Relaxed structures from a DFT study of the recoil ejection of Ge from the surface of bare Ge(100), with buckled dimers (p(2×2))

They can include metastable forms, forms that only their symmetry keeps from distorting, and reference structures, such as a clean host or a free molecule. Many lattices were held, and may come from another functional. Learned potentials proposed many of the starting structures, and made any amorphous part.

A slab (56 Ge and 16 H atoms), relaxed in r2SCAN with the first 32 atoms held:
72
Lattice="11.3135 0 0 0 11.3135 0 0 0 23.7" pbc="T T F"
H 3.683 0.842 2.007
H 9.322 0.855 2
H 4.815 1.974 2.007
H 10.459 1.992 2
H 0.855 3.665 2
H 6.498 3.683 2.007
H 1.992 4.802 2
H 7.63 4.815 2.007
H 3.665 6.511 2
H 9.34 6.498 2.007
H 4.802 7.649 2
H 10.472 7.63 2.007
H 0.842 9.34 2.007
H 6.511 9.322 2
H 1.974 10.472 2.007
H 7.649 10.459 2
Ge 2.828 0 2.938
Ge 8.485 0 2.938
Ge 0 2.828 2.938
Ge 5.657 2.828 2.938
Ge 2.828 5.657 2.938
Ge 8.485 5.657 2.938
Ge 0 8.485 2.938
Ge 5.657 8.485 2.938
Ge 1.414 1.414 4.353
Ge 7.071 1.414 4.353
Ge 4.243 4.243 4.353
Ge 9.899 4.243 4.353
Ge 1.414 7.071 4.353
Ge 7.071 7.071 4.353
Ge 4.243 9.899 4.353
Ge 9.899 9.899 4.353
Ge 11.304 0.01 5.761
Ge 8.528 2.785 5.761
Ge 2.784 2.873 5.76
Ge 0.009 5.649 5.761
Ge 5.647 5.666 5.76
Ge 2.872 8.441 5.76
Ge 8.441 8.53 5.76
Ge 5.666 11.303 5.76
Ge 4.221 1.436 7.088
Ge 7.089 4.218 7.088
Ge 9.874 7.091 7.088
Ge 1.433 9.874 7.088
Ge 9.922 1.396 7.267
Ge 1.395 4.266 7.267
Ge 4.265 7.052 7.267
Ge 7.052 9.922 7.268
Ge 2.827 -0.001 8.481
Ge 5.656 2.826 8.485
Ge 8.482 5.654 8.48
Ge 11.312 8.48 8.485
Ge 8.489 0.001 8.73
Ge 0.001 2.832 8.73
Ge 2.831 5.659 8.73
Ge 5.659 8.487 8.73
Ge 1.566 1.449 10.079
Ge 7.11 1.57 10.079
Ge 4.211 4.092 10.079
Ge 9.75 4.218 10.074
Ge 7.223 7.103 10.077
Ge 1.452 7.224 10.081
Ge 9.867 9.747 10.081
Ge 4.096 9.873 10.078
Ge 4.968 0.701 10.866
Ge 6.351 4.965 10.87
Ge 10.625 6.355 10.871
Ge 0.694 10.621 10.868
Ge 3.267 2.393 11.704
Ge 8.053 3.273 11.7
Ge 8.922 8.045 11.701
Ge 2.397 8.926 11.702
